Relaxed structures from a DFT study of an O vacancy near the interface of HfO2 on Si(001)

They can include metastable forms and reference structures, such as a clean host or a free molecule. Learned potentials proposed many of the starting structures, and made any amorphous part.

A reaction's end (H6Hf39O89Si104), relaxed in r2SCAN:
238
Lattice="10.8885 0 0 0 10.8885 0 -0.3885 -0.5417 31.6355" pbc="T T T"
O 1.322 9.341 0.156
O 1.188 4.144 0.265
Si 7.638 8.376 0.379
Si 0.155 10.474 0.4
Si 5.358 10.705 0.417
Si 2.399 3.066 0.538
Si 10.863 5.182 0.644
Si 7.441 3.171 0.729
Si 5.826 4.967 0.719
Si 2.387 8.212 0.681
Si 1.23 1.307 1.674
Si 9.321 9.471 1.69
Si 6.531 1.329 1.834
Si 9.3 4.017 1.918
Si 3.969 4.099 1.92
Si 6.692 6.789 1.89
Si 3.925 9.494 1.868
Si 1.134 6.739 1.961
Si 8.007 -0.028 3.105
Si 10.721 2.595 3.141
Si 2.547 0.008 3.168
Si 5.277 8.117 3.221
Si 10.622 8.143 3.194
Si 5.212 2.649 3.273
Si 2.58 5.434 3.264
Si 8.046 5.463 3.288
Si 9.348 1.294 4.535
Si 1.186 4.008 4.526
Si 1.151 9.515 4.511
Si 6.66 9.507 4.523
Si 3.869 1.308 4.621
Si 6.621 4.054 4.564
Si 3.905 6.797 4.614
Si 9.377 6.796 4.649
Si 5.284 -0.05 5.914
Si 10.692 -0.047 5.916
Si 2.52 2.687 5.948
Si 7.997 2.679 5.898
Si 5.26 5.405 5.943
Si 10.752 5.391 5.924
Si 2.511 8.16 5.911
Si 7.981 8.159 5.941
Si 1.155 1.321 7.281
Si 6.634 1.322 7.283
Si 3.895 4.047 7.311
Si 9.359 4.042 7.259
Si 1.196 6.768 7.301
Si 6.623 6.782 7.28
Si 3.9 9.492 7.265
Si 9.346 9.496 7.311
Si 2.54 -0.033 8.612
Si 10.701 2.691 8.637
Si 8.002 5.415 8.606
Si 5.243 8.122 8.631
Si 7.982 -0.033 8.67
Si 5.27 2.677 8.656
Si 2.548 5.415 8.683
Si 10.704 8.122 8.66
Si 3.875 1.311 9.999
Si 9.356 1.345 10.012
Si 1.165 4.038 10.022
Si 6.653 4.071 9.978
Si 9.339 6.746 10.012
Si 3.925 6.773 10.038
Si 1.204 9.497 9.989
Si 6.588 9.476 10.004
Si -0.139 -0.011 11.341
Si 7.93 8.079 11.348
Si 5.214 -0.058 11.365
Si 2.528 2.67 11.377
Si 8.015 2.739 11.353
Si 5.296 5.39 11.373
Si 10.7 5.397 11.393
Si 2.555 8.151 11.371
Si 6.573 1.394 12.61
Si 9.335 9.486 12.577
Si 3.921 4.02 12.708
Si 1.216 6.761 12.706
Si 1.186 1.331 12.792
Si 9.36 4.054 12.808
Si 6.614 6.723 12.803
Si 3.877 9.485 12.802
Si 7.973 0.024 13.819
Si 10.665 8.138 13.943
Si 5.253 2.66 14.096
Si 2.616 5.402 14.065
Si 2.545 -0.004 14.196
Si -0.117 2.733 14.19
Si 7.973 5.36 14.211
Si 5.21 8.068 14.151
Si 6.67 9.575 15.178
Si 9.229 1.323 15.296
Si 9.453 6.759 15.414
Si 1.103 9.433 15.381
Si 1.347 4.089 15.549
Si 3.947 1.343 15.598
Si 6.541 3.989 15.567
Si 3.893 6.681 15.61
Si 10.335 -0.275 16.542
Si 8.108 8.326 16.468
Si 1.976 7.652 16.612
Si 0.339 5.879 16.71
Si 5.543 0 16.751
Si 7.665 2.301 16.771
Si 3.115 3.162 16.927
Si 4.969 5.015 17.04
O 9.195 9.49 17.206
O 6.638 1.108 17.332
O 6.998 7.599 17.383
O 10.642 0.453 17.994
H 8.36 2.873 17.953
H 2.184 8.152 17.991
O 5.008 9.906 17.976
O -0.008 5.443 18.232
O 2.6 2.578 18.427
O 5.588 5.53 18.484
H 2.869 6.122 18.467
H 2.439 5.574 18.739
Hf 5.968 8.052 19.036
Hf 9.276 10.249 19.29
Hf 1.084 1.465 19.422
O 7.726 9.021 19.413
O 1.704 10.353 19.512
O 3.917 7.898 19.584
Hf 3.679 9.993 19.717
O 10.626 2.855 19.765
O 8.588 6.148 19.842
O 8.121 0.897 19.875
O 4.355 1.025 20.002
O 5.979 2.976 20.041
Hf 10.128 4.867 19.971
Hf 3.957 3.122 20.3
O 10.116 8.757 20.315
Hf 6.812 4.919 20.401
O 8.519 3.765 20.626
O 2.488 4.515 20.587
O 5.504 9.689 20.625
O 10.543 0.411 20.742
O 6.511 7.085 20.669
Hf 6.29 0.834 20.794
O 2.102 1.946 21.093
O 4.824 5.032 21.082
Hf 3.353 6.608 21.146
Hf 8.37 7.835 21.134
Hf 9.234 2.01 21.365
Hf 0.868 9.605 21.479
O 0.348 5.292 21.554
O 1.538 7.658 21.573
O 2.955 10.052 21.642
O 7.592 9.954 21.904
O 7.334 1.932 22.18
O 4.079 2.846 22.316
Hf 1.655 3.823 22.341
O 4.447 7.658 22.322
O 9.156 6.384 22.409
O 6.923 4.957 22.469
O -0.223 2.833 22.566
O 5.255 0.448 22.663
Hf 3.199 0.856 22.765
Hf 5.689 9.125 22.781
O 10.216 8.767 22.864
O 3.064 5.447 22.962
Hf 0.179 6.791 23
Hf 5.051 4.53 23.241
O 7.414 7.973 23.199
O 1.099 -0.226 23.257
O 9.25 0.755 23.377
O 2.042 2.254 23.704
Hf 8.626 9.758 23.709
Hf 7.853 6.021 23.998
Hf 0.209 1.479 24.099
Hf 6.787 1.492 24.086
O 0.879 5.054 24.066
O 6.074 3.277 24.415
O 1.66 7.736 24.354
O 3.313 -0.263 24.503
O 5.748 6.004 24.512
O 6.682 10.357 24.474
O 9.954 6.671 24.835
O 4.969 8.592 24.764
Hf 2.64 5.998 24.965
O 3.69 4.238 25.112
O 8.563 4.445 25.206
Hf 1.67 9.578 25.283
O 0.258 2.87 25.546
O 5.115 1.36 25.569
O 8.019 1.522 25.746
O 8.893 9.632 25.698
O 0.732 0.404 25.801
Hf 10.527 4.816 25.772
O 7.666 7.077 25.814
Hf 4.803 10.289 25.901
Hf 5.691 7.262 26.105
Hf 4.374 2.99 26.445
O 3.678 6.836 26.503
O 1.422 5.669 26.555
Hf 9.423 7.783 26.567
O 0.366 8.709 26.743
Hf 7.792 3.299 26.815
O 3.069 9.493 26.794
O 5.934 4.199 26.902
O 6.242 9.205 27.055
Hf 8.021 -0.128 27.296
Hf 0.477 1.835 27.367
O 2.503 2.704 27.362
O 9.767 3.388 27.351
O 9.894 6 27.507
O 4.503 0.342 27.933
O 9.824 0.503 27.869
O 7.087 1.705 27.986
Hf 2.341 6.678 28.131
O 6.14 6.739 28.113
O 8.904 8.906 28.21
O 1.44 0.229 28.554
O 7.83 4.326 28.734
O 3.677 5.295 28.694
Hf -0.062 9.729 28.697
O 4.739 2.958 28.774
Hf 3.135 9.941 28.814
Hf 5.866 4.897 28.883
Hf 10.075 4.631 29.017
O 1.654 8.476 29.012
O 0.52 2.987 29.096
O 6.951 -0.431 29.189
Hf 2.495 3.635 29.172
O 1.196 5.38 29.186
O 4.394 8.451 29.237
Hf 6.379 8.49 29.18
Hf 5.652 1.174 29.276
O 7.498 7.356 30.488
O 10.207 10.244 30.519
O 4.43 -0.033 30.637
O 2.773 2.424 30.74
O 5.369 4.866 30.8
H 7.258 2.293 30.881
O 9.762 5.116 30.913
H 2.65 6.991 31.16
O 6.09 9.016 31.569

A reaction's end (H6Hf39O89Si104), relaxed in r2SCAN:
238
Lattice="10.8885 0 0 0 10.8885 0 -0.3885 -0.5417 31.6355" pbc="T T T"
O 1.338 9.365 0.15
O 1.201 4.164 0.255
Si 7.645 8.385 0.382
Si 0.161 10.487 0.399
Si 5.364 10.71 0.419
Si 2.403 3.079 0.543
Si 10.869 5.196 0.638
Si 7.446 3.186 0.728
Si 5.828 4.98 0.722
Si 2.395 8.229 0.683
Si 1.232 1.325 1.676
Si 9.328 9.487 1.691
Si 6.535 1.344 1.831
Si 9.307 4.036 1.916
Si 3.973 4.116 1.923
Si 6.696 6.804 1.892
Si 3.931 9.511 1.874
Si 1.136 6.758 1.958
Si 8.015 -0.006 3.105
Si 10.728 2.618 3.144
Si 2.555 0.03 3.171
Si 5.287 8.139 3.225
Si 10.631 8.164 3.197
Si 5.221 2.669 3.275
Si 2.586 5.458 3.265
Si 8.056 5.483 3.289
Si 9.355 1.319 4.537
Si 1.193 4.034 4.529
Si 1.159 9.539 4.515
Si 6.669 9.533 4.526
Si 3.877 1.333 4.625
Si 6.63 4.077 4.566
Si 3.911 6.822 4.616
Si 9.384 6.82 4.652
Si 5.295 -0.022 5.919
Si 10.702 -0.018 5.919
Si 8.008 2.707 5.902
Si 5.271 5.434 5.944
Si 10.762 5.42 5.929
Si 2.522 8.188 5.916
Si 7.992 8.187 5.944
Si 2.531 2.717 5.952
Si 1.166 1.352 7.284
Si 6.644 1.354 7.288
Si 3.904 4.083 7.314
Si 9.37 4.071 7.265
Si 1.206 6.799 7.307
Si 6.633 6.813 7.284
Si 3.911 9.522 7.272
Si 9.355 9.527 7.315
Si 2.552 0.001 8.617
Si 10.717 2.725 8.643
Si 8.014 5.449 8.61
Si 5.257 8.155 8.639
Si 7.996 0.002 8.677
Si 5.281 2.716 8.656
Si 2.561 5.452 8.692
Si 10.717 8.159 8.664
Si 3.885 1.356 9.999
Si 9.373 1.38 10.018
Si 1.178 4.073 10.032
Si 6.663 4.109 9.982
Si 3.938 6.813 10.05
Si 9.353 6.783 10.014
Si 1.216 9.533 9.997
Si 6.6 9.516 10.011
Si -0.118 0.031 11.354
Si 5.227 -0.003 11.364
Si 2.544 2.709 11.39
Si 8.033 2.781 11.35
Si 5.307 5.425 11.384
Si 10.715 5.441 11.398
Si 7.946 8.119 11.351
Si 2.568 8.195 11.385
Si 6.592 1.443 12.61
Si 9.357 9.52 12.582
Si 3.932 4.06 12.728
Si 1.243 6.79 12.717
Si 1.199 1.38 12.814
Si 9.372 4.095 12.806
Si 6.626 6.769 12.804
Si 3.881 9.562 12.804
Si 7.991 0.066 13.812
Si 10.694 8.173 13.946
Si 5.279 2.702 14.109
Si 2.618 5.421 14.098
Si 5.219 8.142 14.123
Si 2.562 0.063 14.242
Si -0.082 2.813 14.199
Si 7.989 5.404 14.21
Si 6.695 9.611 15.173
Si 9.262 1.37 15.267
Si 9.497 6.776 15.409
Si 1.122 9.465 15.405
Si 4.008 1.397 15.645
Si 1.427 4.063 15.615
Si 6.534 4.063 15.582
Si 3.902 6.784 15.577
Si 8.135 8.34 16.431
Si 10.331 -0.246 16.526
Si 1.983 7.667 16.631
Si 7.685 2.34 16.721
Si 0.379 5.866 16.698
Si 5.579 0.011 16.776
Si 4.941 5.172 17.012
Si 3.309 3.185 17.106
O 9.188 9.518 17.19
O 6.672 1.149 17.35
O 7.041 7.63 17.37
H 8.367 2.9 17.925
O 10.608 0.463 17.998
H 2.19 8.118 18.027
O 5.053 9.896 18.01
H 4.51 2.912 18.23
O 0.007 5.463 18.232
O 2.362 2.543 18.384
O 5.587 5.706 18.469
Hf 5.952 7.963 19.002
H 6.356 2.666 19.066
Hf 9.246 10.239 19.261
Hf 1.021 1.44 19.401
O 7.687 9.028 19.434
O 1.696 10.334 19.517
O 3.88 7.837 19.576
Hf 3.669 9.949 19.708
O 10.584 2.847 19.805
O 8.6 6.18 19.839
O 8.091 0.887 19.881
O 6.081 3.015 19.925
Hf 10.135 4.865 19.941
O 4.445 0.962 20.039
Hf 3.9 3.071 20.182
O 10.114 8.747 20.261
O 2.487 4.509 20.496
Hf 6.858 5.016 20.451
O 8.505 3.793 20.639
O 6.525 7.096 20.715
O 5.434 9.553 20.689
O 10.498 0.386 20.754
Hf 6.329 0.567 20.892
O 4.834 4.952 21.024
O 2.132 1.945 21.056
Hf 3.313 6.535 21.105
Hf 8.406 7.856 21.147
Hf 9.197 2.01 21.361
O 0.351 5.27 21.532
Hf 0.848 9.582 21.457
O 1.518 7.629 21.561
O 2.933 10.034 21.636
O 7.549 9.929 21.909
O 7.284 1.877 22.17
O 4.169 2.77 22.254
Hf 1.633 3.782 22.282
O 4.407 7.534 22.344
O 9.132 6.339 22.402
O 6.904 4.94 22.478
O -0.241 2.805 22.565
O 5.254 0.331 22.721
Hf 3.226 0.834 22.741
O 10.137 8.719 22.792
Hf 5.642 8.985 22.818
O 3.039 5.352 22.92
Hf 0.157 6.758 22.989
Hf 5.033 4.463 23.216
O 7.411 7.951 23.224
O 1.054 -0.29 23.263
O 9.22 0.735 23.387
O 2.041 2.226 23.652
Hf 8.601 9.738 23.739
O 0.861 5.021 24.041
Hf 7.843 5.993 24.017
Hf 0.208 1.442 24.082
Hf 6.779 1.46 24.1
O 1.642 7.701 24.334
O 6.086 3.254 24.413
O 3.294 -0.278 24.503
O 5.739 5.971 24.511
O 6.697 10.324 24.529
O 9.941 6.646 24.827
O 4.942 8.557 24.769
Hf 2.629 5.956 24.932
O 3.687 4.199 25.09
O 8.558 4.417 25.2
Hf 1.665 9.547 25.276
O 0.264 2.835 25.53
O 5.105 1.342 25.564
O 8.02 1.501 25.748
O 8.927 9.602 25.699
O 0.728 0.373 25.794
Hf 10.525 4.777 25.758
O 7.659 7.052 25.825
Hf 4.795 10.269 25.901
Hf 5.679 7.218 26.114
Hf 4.367 2.97 26.446
O 1.418 5.63 26.527
O 3.66 6.799 26.479
Hf 9.428 7.747 26.574
O 0.374 8.663 26.743
Hf 7.785 3.278 26.816
O 3.067 9.462 26.792
O 5.925 4.182 26.897
O 6.228 9.17 27.052
Hf 8.016 -0.151 27.289
O 9.766 3.358 27.337
Hf 0.474 1.806 27.359
O 2.498 2.682 27.358
O 9.895 5.964 27.496
O 4.498 0.321 27.925
O 9.818 0.476 27.863
O 7.083 1.683 27.98
Hf 2.325 6.653 28.107
O 6.128 6.714 28.118
O 8.903 8.879 28.207
O 1.435 0.204 28.545
O 7.826 4.303 28.727
O 3.666 5.275 28.678
Hf -0.066 9.706 28.702
O 4.735 2.938 28.773
Hf 3.131 9.915 28.811
Hf 5.856 4.872 28.887
Hf 10.07 4.6 29.012
O 1.651 8.45 29.007
O 0.513 2.958 29.091
O 6.95 -0.45 29.174
Hf 2.485 3.615 29.17
O 1.187 5.356 29.165
O 4.395 8.436 29.242
Hf 6.377 8.471 29.182
Hf 5.646 1.153 29.273
O 7.504 7.356 30.492
O 10.207 10.241 30.514
O 4.432 -0.04 30.631
O 2.774 2.42 30.742
O 5.364 4.87 30.798
H 7.255 2.308 30.877
O 9.767 5.115 30.9
H 2.659 7.007 31.164
O 6.095 9.021 31.565

A reaction's end (H6Hf39O89Si104), relaxed in r2SCAN:
238
Lattice="10.8885 0 0 0 10.8885 0 -0.3885 -0.5417 31.6355" pbc="T T T"
O 1.321 9.34 0.156
O 1.188 4.142 0.264
Si 7.637 8.375 0.377
Si 0.154 10.473 0.399
Si 5.357 10.704 0.416
Si 2.398 3.064 0.537
Si 10.862 5.181 0.643
Si 7.44 3.169 0.728
Si 5.825 4.966 0.718
Si 2.386 8.21 0.68
Si 1.229 1.306 1.673
Si 9.32 9.47 1.689
Si 6.53 1.327 1.833
Si 9.299 4.016 1.917
Si 3.969 4.097 1.919
Si 6.691 6.788 1.889
Si 3.924 9.493 1.867
Si 1.133 6.737 1.96
Si 8.006 -0.029 3.104
Si 10.72 2.594 3.14
Si 2.547 0.007 3.167
Si 5.276 8.116 3.22
Si 10.622 8.142 3.193
Si 5.211 2.648 3.273
Si 2.579 5.433 3.264
Si 8.046 5.462 3.287
Si 9.347 1.293 4.534
Si 1.185 4.007 4.525
Si 1.15 9.513 4.51
Si 6.659 9.506 4.522
Si 3.869 1.307 4.62
Si 6.621 4.053 4.563
Si 3.904 6.796 4.614
Si 9.377 6.795 4.648
Si 5.283 -0.051 5.913
Si 10.691 -0.048 5.915
Si 2.519 2.686 5.948
Si 7.996 2.678 5.897
Si 5.26 5.404 5.942
Si 10.751 5.39 5.923
Si 2.51 8.159 5.91
Si 7.98 8.158 5.94
Si 1.154 1.32 7.28
Si 6.633 1.321 7.282
Si 3.894 4.046 7.311
Si 9.358 4.04 7.258
Si 1.195 6.767 7.3
Si 6.622 6.781 7.279
Si 3.9 9.491 7.265
Si 9.345 9.494 7.31
Si 2.539 -0.034 8.611
Si 10.7 2.69 8.636
Si 8.001 5.414 8.605
Si 5.242 8.121 8.63
Si 7.982 -0.035 8.67
Si 5.27 2.676 8.655
Si 2.547 5.414 8.682
Si 10.704 8.12 8.659
Si 3.874 1.309 9.999
Si 9.355 1.343 10.011
Si 1.164 4.036 10.021
Si 6.653 4.07 9.978
Si 9.338 6.745 10.011
Si 3.924 6.772 10.037
Si 1.204 9.496 9.988
Si 6.588 9.475 10.003
Si -0.14 -0.012 11.34
Si 7.929 8.078 11.347
Si 5.213 -0.059 11.364
Si 2.527 2.669 11.376
Si 8.014 2.737 11.352
Si 5.295 5.389 11.373
Si 10.699 5.396 11.392
Si 2.554 8.15 11.37
Si 6.572 1.393 12.609
Si 9.334 9.484 12.576
Si 3.92 4.018 12.707
Si 1.215 6.76 12.705
Si 1.186 1.329 12.791
Si 9.36 4.052 12.807
Si 6.614 6.721 12.802
Si 3.877 9.483 12.801
Si 7.973 0.023 13.818
Si 10.664 8.136 13.942
Si 5.252 2.658 14.095
Si 2.615 5.4 14.064
Si 2.544 -0.006 14.196
Si -0.117 2.731 14.189
Si 7.973 5.359 14.21
Si 5.21 8.066 14.15
Si 6.671 9.573 15.178
Si 9.229 1.32 15.296
Si 9.453 6.757 15.413
Si 1.103 9.43 15.382
Si 1.348 4.087 15.548
Si 3.947 1.341 15.597
Si 6.541 3.987 15.566
Si 3.894 6.679 15.609
Si 10.335 -0.278 16.542
Si 8.108 8.324 16.468
Si 1.976 7.648 16.611
Si 0.338 5.876 16.709
Si 5.543 -0.002 16.75
Si 7.665 2.299 16.77
Si 3.116 3.16 16.925
Si 4.97 5.013 17.039
O 9.195 9.488 17.206
O 6.637 1.107 17.332
O 6.998 7.597 17.383
O 10.642 0.451 17.994
H 8.359 2.871 17.951
H 2.185 8.146 17.992
O 5.008 9.904 17.975
O -0.01 5.44 18.231
O 2.6 2.577 18.427
H 2.866 6.102 18.448
O 5.588 5.528 18.483
H 2.438 5.559 18.732
Hf 5.968 8.05 19.034
Hf 9.276 10.248 19.289
Hf 1.085 1.464 19.421
O 7.726 9.02 19.412
O 1.704 10.351 19.511
O 3.916 7.896 19.583
Hf 3.679 9.991 19.717
O 10.626 2.855 19.764
O 8.587 6.147 19.842
O 8.121 0.896 19.874
O 4.355 1.024 20.001
O 5.979 2.975 20.04
Hf 10.128 4.866 19.971
Hf 3.957 3.121 20.3
O 10.115 8.757 20.316
Hf 6.812 4.917 20.4
O 8.518 3.764 20.625
O 2.489 4.516 20.585
O 5.503 9.687 20.625
O 10.543 0.41 20.741
O 6.51 7.083 20.668
Hf 6.29 0.833 20.794
O 2.102 1.946 21.092
O 4.824 5.031 21.083
Hf 3.353 6.607 21.146
Hf 8.368 7.834 21.133
Hf 9.234 2.009 21.364
Hf 0.868 9.605 21.479
O 0.348 5.292 21.553
O 1.538 7.658 21.573
O 2.955 10.051 21.641
O 7.591 9.954 21.903
O 7.334 1.931 22.18
O 4.08 2.845 22.316
Hf 1.655 3.823 22.339
O 4.447 7.657 22.322
O 9.156 6.384 22.408
O 6.923 4.956 22.469
O -0.223 2.833 22.565
O 5.255 0.447 22.663
Hf 3.198 0.855 22.765
Hf 5.689 9.125 22.781
O 10.217 8.768 22.866
O 3.065 5.446 22.962
Hf 0.18 6.791 22.999
Hf 5.051 4.529 23.241
O 7.414 7.973 23.198
O 1.099 -0.224 23.255
O 9.251 0.754 23.376
O 2.042 2.254 23.703
Hf 8.626 9.758 23.708
Hf 7.853 6.02 23.997
Hf 0.209 1.48 24.099
Hf 6.786 1.492 24.086
O 0.879 5.053 24.065
O 6.077 3.277 24.416
O 1.661 7.736 24.353
O 3.313 -0.263 24.502
O 5.748 6.004 24.511
O 6.681 10.357 24.475
O 9.954 6.671 24.835
O 4.969 8.592 24.764
Hf 2.64 5.997 24.964
O 3.691 4.237 25.111
O 8.563 4.446 25.205
Hf 1.67 9.577 25.282
O 0.258 2.87 25.545
O 5.113 1.361 25.567
O 8.019 1.522 25.745
O 8.892 9.631 25.697
O 0.732 0.404 25.8
Hf 10.527 4.816 25.772
O 7.666 7.077 25.813
Hf 4.803 10.289 25.901
Hf 5.691 7.261 26.104
Hf 4.373 2.99 26.445
O 3.678 6.836 26.503
O 1.422 5.668 26.555
Hf 9.423 7.783 26.567
O 0.366 8.709 26.742
Hf 7.791 3.299 26.813
O 3.068 9.493 26.794
O 5.933 4.199 26.902
O 6.242 9.204 27.055
Hf 8.021 -0.128 27.295
O 9.766 3.387 27.35
Hf 0.477 1.835 27.366
O 2.502 2.704 27.362
O 9.893 6 27.506
O 4.503 0.342 27.932
O 9.823 0.503 27.869
O 7.086 1.704 27.984
Hf 2.341 6.678 28.131
O 6.14 6.739 28.112
O 8.904 8.906 28.21
O 1.44 0.229 28.553
O 7.83 4.326 28.733
O 3.677 5.295 28.694
Hf -0.062 9.729 28.697
O 4.739 2.958 28.774
Hf 3.135 9.942 28.814
Hf 5.866 4.896 28.883
Hf 10.074 4.63 29.016
O 1.653 8.476 29.012
O 0.519 2.986 29.095
O 6.95 -0.431 29.188
Hf 2.494 3.635 29.172
O 1.195 5.38 29.186
O 4.393 8.45 29.236
Hf 6.378 8.489 29.18
Hf 5.652 1.174 29.276
O 7.497 7.355 30.486
O 10.207 10.244 30.518
O 4.429 -0.034 30.636
O 2.772 2.422 30.739
O 5.369 4.865 30.799
H 7.257 2.292 30.88
O 9.761 5.114 30.913
H 2.649 6.99 31.159
O 6.088 9.015 31.568

A reaction's end (H6Hf39O89Si104), relaxed in r2SCAN:
238
Lattice="10.8885 0 0 0 10.8885 0 -0.3885 -0.5417 31.6355" pbc="T T T"
O 1.273 9.297 0.152
O 1.157 4.106 0.274
Si 7.61 8.352 0.379
Si 0.134 10.457 0.398
Si 5.33 10.684 0.412
Si 2.386 3.047 0.53
Si 7.409 3.149 0.727
Si 5.798 4.948 0.717
Si 10.847 5.161 0.651
Si 2.353 8.182 0.674
Si 1.213 1.283 1.668
Si 9.293 9.451 1.682
Si 6.5 1.304 1.831
Si 9.269 3.995 1.909
Si 3.943 4.078 1.923
Si 6.662 6.765 1.89
Si 3.891 9.468 1.856
Si 1.112 6.713 1.97
Si 10.687 2.565 3.127
Si 7.972 10.832 3.099
Si 2.515 -0.025 3.163
Si 5.237 8.089 3.213
Si 10.588 8.117 3.189
Si 5.178 2.621 3.272
Si 2.549 5.403 3.271
Si 8.012 5.432 3.285
Si 9.313 1.266 4.526
Si 1.143 3.974 4.516
Si 1.116 9.484 4.508
Si 6.62 9.478 4.513
Si 3.832 1.274 4.614
Si 6.586 4.024 4.564
Si 3.871 6.768 4.616
Si 9.341 6.766 4.641
Si 5.242 -0.087 5.907
Si 10.651 -0.079 5.909
Si 2.471 2.646 5.934
Si 7.958 2.644 5.895
Si 5.221 5.372 5.943
Si 10.708 5.354 5.915
Si 2.47 8.125 5.911
Si 7.936 8.125 5.928
Si 1.11 1.286 7.278
Si 6.587 1.285 7.274
Si 3.84 4.003 7.291
Si 9.316 4.008 7.256
Si 1.15 6.726 7.293
Si 6.583 6.754 7.277
Si 3.86 9.456 7.263
Si 9.299 9.46 7.297
Si 2.494 -0.073 8.606
Si 5.208 2.635 8.637
Si 10.654 2.654 8.636
Si 7.955 5.382 8.601
Si 5.198 8.084 8.634
Si 10.65 8.078 8.642
Si 7.931 -0.077 8.658
Si 2.495 5.36 8.669
Si 6.577 4.041 9.947
Si 3.826 1.269 9.999
Si 9.294 1.305 9.994
Si 1.113 3.995 10.03
Si 3.875 6.709 10.016
Si 9.294 6.71 10.012
Si 1.155 9.444 9.965
Si 6.545 9.441 10.01
Si 10.69 -0.067 11.303
Si 7.922 2.705 11.304
Si 2.495 8.071 11.334
Si 5.165 -0.094 11.372
Si 2.48 2.624 11.385
Si 5.235 5.341 11.377
Si 10.649 5.362 11.402
Si 7.877 8.032 11.355
Si 6.506 1.393 12.615
Si 9.293 9.441 12.565
Si 3.866 3.976 12.734
Si 1.185 6.711 12.728
Si 3.828 9.381 12.748
Si 1.117 1.259 12.756
Si 9.234 4.025 12.752
Si 6.55 6.676 12.811
Si 7.921 0.001 13.769
Si 10.62 8.091 13.945
Si 2.468 -0.154 14.104
Si 10.617 2.667 14.065
Si 2.574 5.341 14.122
Si 5.186 2.631 14.153
Si 7.895 5.321 14.233
Si 5.151 8.013 14.168
Si 6.632 9.559 15.121
Si 9.164 1.276 15.266
Si 1.107 4.005 15.416
Si 9.39 6.733 15.413
Si 1.07 9.352 15.405
Si 3.861 1.135 15.479
Si 6.482 3.977 15.671
Si 3.873 6.633 15.706
H 3.727 3.818 16.419
Si 8.109 8.386 16.42
Si 10.337 -0.267 16.522
Si 2.685 2.776 16.641
Si 5.51 -0.052 16.725
Si 0.27 5.814 16.682
Si 1.925 7.559 16.664
Si 7.633 2.257 16.776
O 9.186 9.52 17.182
O 6.566 1.089 17.311
Si 5.205 5.263 17.314
O 6.962 7.778 17.346
O 10.65 0.467 17.968
H 8.364 2.774 17.959
O 4.989 9.888 17.967
H 4.276 4.381 18.131
H 2.065 7.977 18.081
O -0.033 5.385 18.207
O 2.463 2.477 18.257
O 5.974 5.898 18.632
Hf 6.046 8.065 19.107
Hf 9.3 10.278 19.286
Hf 1.076 1.471 19.423
O 7.801 9.025 19.44
O 1.733 10.367 19.507
O 3.955 7.917 19.596
Hf 3.719 10.033 19.705
O 10.624 2.872 19.774
O 8.134 0.926 19.878
O 4.38 1.099 19.941
O 8.648 6.216 19.89
O 6.028 3.067 20.043
Hf 10.158 4.896 19.986
Hf 4 3.209 20.237
O 10.198 8.799 20.279
O 2.538 4.606 20.501
Hf 6.897 5.026 20.489
O 5.545 9.766 20.619
O 8.556 3.815 20.662
O 10.555 0.434 20.752
Hf 6.298 0.931 20.777
O 6.597 7.219 20.853
O 2.14 2.022 21.047
O 4.873 5.114 21.073
Hf 3.37 6.657 21.153
Hf 8.481 7.916 21.209
Hf 9.264 2.042 21.376
Hf 0.901 9.63 21.47
O 0.405 5.324 21.553
O 1.561 7.694 21.588
O 2.98 10.114 21.63
O 7.675 9.936 21.909
O 7.361 1.974 22.185
O 4.099 2.916 22.261
Hf 1.712 3.853 22.294
O 4.445 7.718 22.347
O 9.191 6.376 22.445
O 6.956 4.971 22.532
O 5.293 0.497 22.648
O -0.173 2.865 22.553
Hf 3.251 0.895 22.751
O 10.207 8.769 22.823
Hf 5.769 9.123 22.753
O 3.081 5.473 22.951
Hf 0.212 6.805 23.015
Hf 5.066 4.571 23.244
O 1.102 -0.215 23.267
O 7.493 8.013 23.303
O 9.275 0.815 23.397
O 2.086 2.29 23.676
Hf 8.668 9.804 23.743
Hf 7.891 6.049 24.042
Hf 0.255 1.521 24.091
Hf 6.826 1.527 24.097
O 0.908 5.077 24.073
O 6.035 3.285 24.422
O 1.676 7.766 24.357
O 6.723 10.398 24.446
O 3.34 -0.219 24.492
O 5.772 6.035 24.526
O 5.023 8.628 24.756
O 9.985 6.697 24.859
Hf 2.663 6.03 24.969
O 3.71 4.277 25.106
O 8.596 4.454 25.232
Hf 1.695 9.613 25.276
O 0.299 2.899 25.547
O 5.162 1.369 25.591
O 8.902 9.646 25.727
O 0.762 0.438 25.798
O 8.035 1.543 25.773
Hf 10.566 4.84 25.784
O 7.698 7.063 25.878
Hf 4.825 10.307 25.894
Hf 5.72 7.293 26.109
Hf 4.422 3.023 26.419
O 3.707 6.875 26.501
O 1.461 5.699 26.568
Hf 9.455 7.799 26.593
O 0.387 8.751 26.74
O 3.091 9.526 26.785
Hf 7.842 3.312 26.855
O 5.982 4.206 26.914
O 6.262 9.223 27.065
Hf 8.048 -0.117 27.332
O 2.55 2.719 27.349
Hf 0.518 1.856 27.366
O 9.82 3.411 27.366
O 9.943 6.022 27.529
O 4.538 0.345 27.943
O 9.857 0.529 27.874
O 7.132 1.715 28.03
Hf 2.399 6.706 28.145
O 6.154 6.749 28.119
O 8.94 8.929 28.232
O 1.471 0.253 28.558
O 3.727 5.304 28.672
Hf -0.033 9.752 28.702
O 4.771 2.965 28.78
O 7.869 4.339 28.753
Hf 3.154 9.965 28.813
Hf 5.905 4.908 28.894
Hf 10.142 4.651 29.03
O 1.669 8.499 29.015
O 0.577 3.005 29.097
O 6.962 -0.436 29.213
Hf 2.554 3.643 29.163
O 1.254 5.396 29.202
O 4.372 8.421 29.212
Hf 6.36 8.491 29.188
Hf 5.676 1.182 29.289
O 7.47 7.334 30.487
O 10.213 10.266 30.52
O 4.417 -0.055 30.625
O 2.785 2.43 30.744
O 5.353 4.857 30.801
H 7.233 2.272 30.88
O 9.776 5.126 30.918
H 2.618 6.961 31.156
O 6.059 8.991 31.565
